Relaxed structures: amorphous Sb55In7Te30Se8

A learned potential made each cell by melting and quenching, and DFT then relaxed it at 0 K.

A cell of the glass, with its volume free (7 In, 55 Sb, 8 Se and 30 Te atoms), relaxed in r2SCAN+rVV10:
100
Lattice="14.9327 0 0 0 14.9327 0 0 0 14.9327" pbc="T T T"
Sb 7.901 14.576 0.15
Sb 1.733 2.54 0.589
Te 4.456 0.185 0.789
Sb 14.358 4.256 0.898
Sb 4.3 7.277 1.056
Sb 5.172 11.338 1.058
Sb 7.272 7.19 1.151
Sb 11.51 9.218 1.41
Sb 2.731 12.918 1.407
Te 9.347 11.044 1.626
Sb 14.925 0.211 1.759
Sb 8.867 1.719 1.919
Sb 12.665 1.987 1.893
Te 6.79 3.586 1.89
Te 10.451 6.512 1.97
Te 1.168 9.899 2.675
Sb 13.575 12.591 2.672
Sb 1.488 7.051 2.836
Te 11.229 14.118 2.793
In 4.791 1.876 3.026
Sb 4.844 9.576 3.333
Te 2.73 3.834 3.416
Sb 7.671 8.935 3.399
Te 6.777 13.308 3.538
Sb 4.915 5.537 4.253
Te 14.178 5.96 4.331
Se 12.132 10.167 4.259
Te 3.196 13.901 4.441
Sb 8.616 0.406 4.514
Sb 0.801 0.526 4.599
In 9.826 5.84 4.611
Te 10.453 3.11 4.977
Sb 2.984 7.415 5.324
Sb 9.931 11.244 5.288
Se 7.49 7.008 5.386
Sb 6.17 1.692 5.509
In 13.289 8.242 5.655
Te 14.172 13.401 5.728
Sb 2.118 11.546 5.914
Sb 4.773 10.272 6.241
Sb 6.577 12.538 6.254
Sb 2.671 3.146 6.532
In 9.065 8.865 6.621
Te 14.002 2.77 6.783
Sb 5.382 4.175 6.767
Sb 11.498 14.812 6.893
Te 11.128 6.922 6.994
Sb 1.436 5.74 7.113
Te 0.549 9.04 7.248
Sb 4.851 14.718 7.204
Sb 9.612 3.349 7.685
Sb 11.079 12.083 7.819
Se 9.501 0.885 8.393
Sb 13.841 0.417 8.49
Te 3.807 6.592 8.591
Te 2.164 12.751 8.561
Sb 12.308 4.008 8.75
Te 7.61 9.552 8.942
Sb 8.362 12.318 8.892
Se 7.523 5.997 9.028
Sb 14.615 11.109 9.125
Te 2.794 2.116 9.205
In 4.451 10.807 9.389
Te 6.34 0.33 9.562
Te 12.065 9.288 9.752
Se 12.687 1.976 10.368
In 0.383 3.835 10.525
Sb 14.004 7.281 10.505
Sb 7.229 3.887 10.579
Sb 9.058 7.337 10.66
Sb 4.32 3.845 10.828
Sb 3.381 8.273 10.908
Te 13.304 13.302 11.042
Sb 4.169 14.236 11.078
Sb 0.748 9.464 11.351
Te 10.499 4.811 11.557
Sb 10.271 14.677 11.625
Te 9.082 12.04 11.747
Se 5.426 12.056 11.664
Te 6.69 7.711 12.232
Sb 11.801 10.987 12.156
Sb 2.446 5.799 12.339
Sb 8.003 1.381 12.747
Te 1.498 1.646 12.874
Sb 4.507 1.734 12.893
Sb 12.896 6.506 13.091
Se 13.776 4.026 13.268
Sb 6.999 5.105 13.293
Te 10.354 8.581 13.637
Se 2.134 12.622 13.71
In 14.682 14.063 13.696
Sb 12.195 1.507 13.986
Sb 9.811 3.335 13.971
Sb 4.057 9.439 14.093
Te 0.592 7.076 14.305
Sb 4.283 4.799 14.364
Sb 7.792 9.588 14.485
Sb 1.203 10.038 14.511
Te 10.706 14.001 14.488
Te 13.294 11.574 14.907

A cell of the glass, with its volume free (7 In, 55 Sb, 8 Se and 30 Te atoms), relaxed in r2SCAN+rVV10:
100
Lattice="14.9104 0 0 0 14.9104 0 0 0 14.9104" pbc="T T T"
Se 11.548 6.754 0.022
Te 0.36 7.037 0.151
Se 3.52 12.627 0.527
Sb 0.178 14.672 0.576
Te 6.024 0.492 0.781
Te 5.954 4.871 0.883
Sb 2.615 8.493 0.991
Sb 13.539 9.087 1.232
In 9.718 5.554 1.647
Te 7.713 7.773 1.623
Sb 10.45 1.165 1.747
Sb 8.006 12.143 1.65
Sb 0.889 10.626 2.1
Sb 9.794 9.9 2.155
Sb 3.597 5.414 2.383
Te 12.372 11.615 2.878
Te 3.119 1.65 2.969
Sb 8.537 2.904 3.13
Te 5.339 9.971 3.09
Sb 9.593 13.808 3.368
Te 13.181 1.53 3.497
Te 0.645 4.867 3.705
Sb 3.482 11.986 4.002
In 4.915 14.467 3.967
Te 12.448 7.205 4.157
Sb 3.93 7.651 4.192
Sb 4.78 3.731 4.401
Sb 7.545 0.537 4.464
Sb 9.693 6.407 4.579
Te 0.58 9.467 4.723
Se 9.437 9.682 4.682
Sb 1.037 2.242 4.875
Sb 12.516 4.188 4.876
Te 0.632 13.725 4.856
Sb 12.664 9.923 5.172
Sb 12.742 14.22 5.243
Te 6.288 6.59 5.356
Sb 9.805 3.66 5.618
In 6.834 9.518 5.745
Se 6.896 12.239 5.882
Sb 1.088 6.028 6.299
Te 4.155 0.379 6.745
Sb 2.915 3.762 6.674
Se 4.133 9.459 6.78
Sb 3.945 12.181 6.887
Te 9.256 0.259 7.15
Sb 0.981 12.177 7.183
Te 13.121 1.215 7.445
Sb 8.97 12.221 7.494
Sb 13.563 4.866 7.61
Sb 9.619 6.923 7.823
Te 6.894 3.649 7.943
Se 8.357 9.205 7.982
In 6.579 0.757 8.121
Sb 12.518 7.57 8.078
Te 12.119 12.375 8.093
In 0.514 14.651 8.576
Sb 4.506 5.217 8.892
Sb 11.234 0.138 9.313
In 3.927 9.171 9.343
Te 1.367 2.3 9.427
Te 2.046 7.11 9.594
Te 10.83 3.214 9.977
Se 14.808 10.418 10.046
Sb 3.884 1.384 10.162
Sb 6.063 7.372 10.279
Te 4.6 11.753 10.291
Sb 8.84 12.712 10.545
Sb 8.094 3.635 10.574
Sb 8.768 6.465 10.645
Te 7.162 0.073 10.833
Sb 12.822 11.91 10.805
Te 10.595 9.723 10.865
Sb 12.57 7.222 10.988
Sb 7.01 10.503 11.063
Se 14.378 14.214 11.109
Te 14.385 4.746 11.182
Sb 4.413 3.861 11.458
Sb 1.766 12.942 11.468
Sb 14.799 8.727 12.102
Sb 2.04 5.468 12.371
Sb 3.016 0.379 12.657
Sb 11.739 1.024 12.95
Sb 11.587 4.921 13.057
Sb 5.118 6.897 13.053
Sb 0.392 1.717 13.316
Sb 3.656 9.41 13.297
Sb 7.746 7.992 13.74
Sb 10.507 9.886 13.68
Sb 13.331 10.652 13.747
Sb 5.183 13.615 13.666
Sb 6.294 10.555 13.881
Te 8.867 4.033 14.006
Te 9.255 12.538 13.966
Sb 9.022 1.132 14.072
Sb 1.185 12.253 14.258
In 4.685 2.752 14.369
Te 12.813 2.938 14.786
Te 1.89 3.64 14.785
Te 12.396 13.915 14.871

A cell of the glass, with its volume free (7 In, 55 Sb, 8 Se and 30 Te atoms), relaxed in r2SCAN+rVV10:
100
Lattice="14.8919 0 0 0 14.8919 0 0 0 14.8919" pbc="T T T"
Sb 0.129 1.585 0.084
Te 11.519 7.277 0.205
Sb 7.798 14.714 0.286
Sb 2.935 4.539 0.682
Te 7.606 6.803 0.742
Te 2.239 9.423 0.662
Sb 4.725 0.782 0.892
Sb 0.5 6.158 0.934
Sb 10.486 13.912 0.945
Te 13.597 4.047 1.015
Sb 12.56 9.771 1.114
Te 9.567 3.582 1.545
Sb 5.23 8.072 1.653
Sb 2.234 2.026 2.024
Sb 13.946 12.871 2.215
Sb 9.916 10.602 2.319
Sb 6.837 12.066 2.338
Te 4.278 13.487 2.594
Sb 6.986 3.098 2.658
In 11.004 6.135 2.92
In 0.794 10.653 2.862
Sb 4.353 5.623 2.979
Sb 10.392 0.977 3.071
Te 13.725 8.672 3.528
Te 7.619 0.582 3.79
Te 2.029 6.93 3.843
Sb 8.89 8.355 3.805
Sb 6.228 9.611 3.96
Sb 13.397 1.462 4.075
Sb 0.676 14.447 4.087
Sb 12.481 11.634 4.47
Sb 14.679 3.965 4.725
Te 2.838 10.934 4.758
Sb 10.39 3.453 5.01
Sb 7.781 4.761 5.048
Te 4.159 2.749 5.161
Te 10.466 13.643 5.154
Sb 12.347 5.438 5.749
Te 5.421 6.91 6.125
Te 14.48 12.74 6.259
Sb 9.926 8.966 6.406
Sb 3.049 0.482 6.454
Sb 5.354 13.609 6.513
Sb 2.684 6.775 6.597
Sb 12.468 0.232 6.652
Sb 7.548 0.59 6.881
Sb 7.966 11.144 6.923
Sb 6.272 3.211 7.037
Se 14.496 8.316 7.043
Sb 1.979 9.54 7.106
Sb 0.113 2.462 7.198
Se 10.552 2.181 7.322
Te 9.085 6.41 7.417
Sb 12.365 10.949 8.117
Te 5.799 9.678 8.157
Sb 12.652 3.828 8.268
In 6.691 6.984 8.875
Te 3.517 1.435 9.108
Te 0.753 4.573 9.133
Te 11.243 13.336 9.172
Se 11.862 6.749 9.399
Sb 5.067 13.804 9.5
Sb 10.17 9.555 9.56
Se 7.359 0.39 9.66
Sb 14.562 7.725 9.651
Sb 8.705 12.05 9.666
Te 2.194 12.332 9.655
Te 2.784 8.147 9.891
Te 14.262 0.321 10.003
Se 5.356 5.167 10.225
Te 8.952 3.962 10.374
Sb 14.094 10.513 10.422
Sb 11.031 1.996 10.466
Te 5.908 10.808 10.781
In 14.629 2.898 11.211
Sb 1.959 14.628 11.336
Te 8.231 7.827 11.406
Sb 10.551 6.065 11.546
Sb 6.015 1.886 11.636
Sb 2.984 5.938 11.649
In 2.922 10.398 11.764
Sb 11.895 9.304 11.853
Se 9.869 0.156 11.969
Sb 13.275 13.308 12.202
In 6.397 5.974 12.682
Te 12.224 3.24 12.756
Te 0.238 6.766 12.935
Sb 4.731 14.469 12.918
Sb 7.243 12.939 12.979
Se 1.572 2.614 13.07
Sb 8.324 2.033 13.342
Se 4.255 7.413 13.348
Sb 0.362 9.603 13.348
Te 11.144 11.491 13.495
In 11.914 0.431 13.775
Te 0.815 13.357 13.801
Te 5.872 3.638 14.187
Sb 3.641 11.638 14.315
Sb 6.376 10.779 14.699
Sb 9.076 9.128 14.774

A cell of the glass, with its volume free (7 In, 55 Sb, 8 Se and 30 Te atoms), relaxed in r2SCAN+rVV10:
100
Lattice="14.9347 0 0 0 14.9347 0 0 0 14.9347" pbc="T T T"
Sb 13.98 2.686 0.306
Sb 5.972 4.971 0.414
Te 8.461 6.423 0.408
Se 10.954 12.481 0.797
In 5.195 0.599 0.943
Sb 12.757 5.273 1.376
Sb 10.208 3.743 1.477
Te 5.873 11.558 1.532
Sb 7.129 2.601 1.612
Sb 2.948 4.034 1.561
Sb 0.307 7.488 1.623
Sb 2.859 12.335 1.663
Te 14.929 13.527 1.679
Te 11.265 8.621 1.795
In 8.375 9.367 1.86
Sb 1.158 1.71 2.026
Te 2.94 8.589 2.063
Te 11.553 1.294 2.343
Sb 13.143 11.041 2.251
Sb 5.579 5.999 3.076
In 10.316 13.525 3.123
Te 3.725 14.553 3.193
Te 7.963 0.03 3.531
Se 14.599 9.321 3.773
Te 9.99 5.753 3.989
Sb 2.814 5.414 4.154
Sb 7.341 7.974 4.153
Sb 6.448 12.659 4.162
Sb 6.7 3.627 4.256
Te 8.947 11.145 4.257
Sb 14.232 1.807 4.363
Sb 12.895 5.296 4.377
Sb 14.892 13.921 4.528
Te 5.065 9.608 4.592
Te 12.395 12.637 4.916
Te 4.033 2.99 5.214
Sb 12.753 8.072 5.34
Te 1.924 11.079 5.434
Se 0.651 5.051 5.826
Sb 2.067 8.294 5.832
Sb 11.371 2.597 6
Sb 9.43 4.761 6.645
Sb 0.769 2.608 6.787
Se 5.779 0.106 6.868
Sb 5.567 6.348 7.006
Te 10.223 0.321 7.275
Sb 5.672 10.15 7.332
Sb 3.732 12.285 7.393
Sb 14.699 7.879 7.53
Sb 7.067 2.211 7.609
Sb 9.759 9.083 7.606
Te 11.367 6.438 7.807
Te 0.258 14.401 7.935
Te 8.409 11.837 7.955
Te 13.194 3.115 8.156
Sb 3.668 8.156 8.216
Sb 14.691 10.709 8.158
Sb 4.756 3.902 8.365
Sb 7.738 7.284 8.784
In 12.626 0.171 8.983
Sb 5.673 13.827 9.259
Sb 2.27 11.16 9.588
Se 3.588 0.423 9.682
Sb 8.349 0.739 9.797
Te 2.132 6.055 9.843
Sb 9.391 3.505 9.919
Sb 11.767 12.551 10.099
Se 6.389 8.978 10.291
Sb 10.476 9.446 10.419
Sb 1.372 13.812 10.514
Sb 13.907 9.45 10.633
Te 1.515 3.224 10.653
Sb 8.066 11.109 10.68
Te 5.435 4.806 11.097
Sb 9.55 6.741 11.31
Se 13.407 1.323 11.47
In 11.68 3.321 11.535
Te 13.35 5.676 11.601
In 4.141 2.174 11.658
Sb 1.146 7.862 11.909
Te 13.907 12.056 11.914
Te 9.941 13.468 11.999
Sb 7.885 3.83 12.34
Te 6.813 1.124 12.36
Te 3.324 9.59 12.542
Sb 5.276 12.553 12.643
In 0.316 4.004 13.048
Sb 7.375 7.73 12.951
Sb 11.43 6.521 13.575
Sb 2.728 13.161 13.714
Sb 13.532 0.126 13.797
Se 10.392 2.828 13.813
Sb 11.679 9.37 13.974
Te 8.571 10.11 13.964
Te 2.916 1.078 14.108
Sb 1.858 5.918 14.551
Sb 4.189 7.75 14.584
Sb 10.735 14.931 14.585
Sb 6.925 13.587 14.713
Te 14.597 9.606 14.773
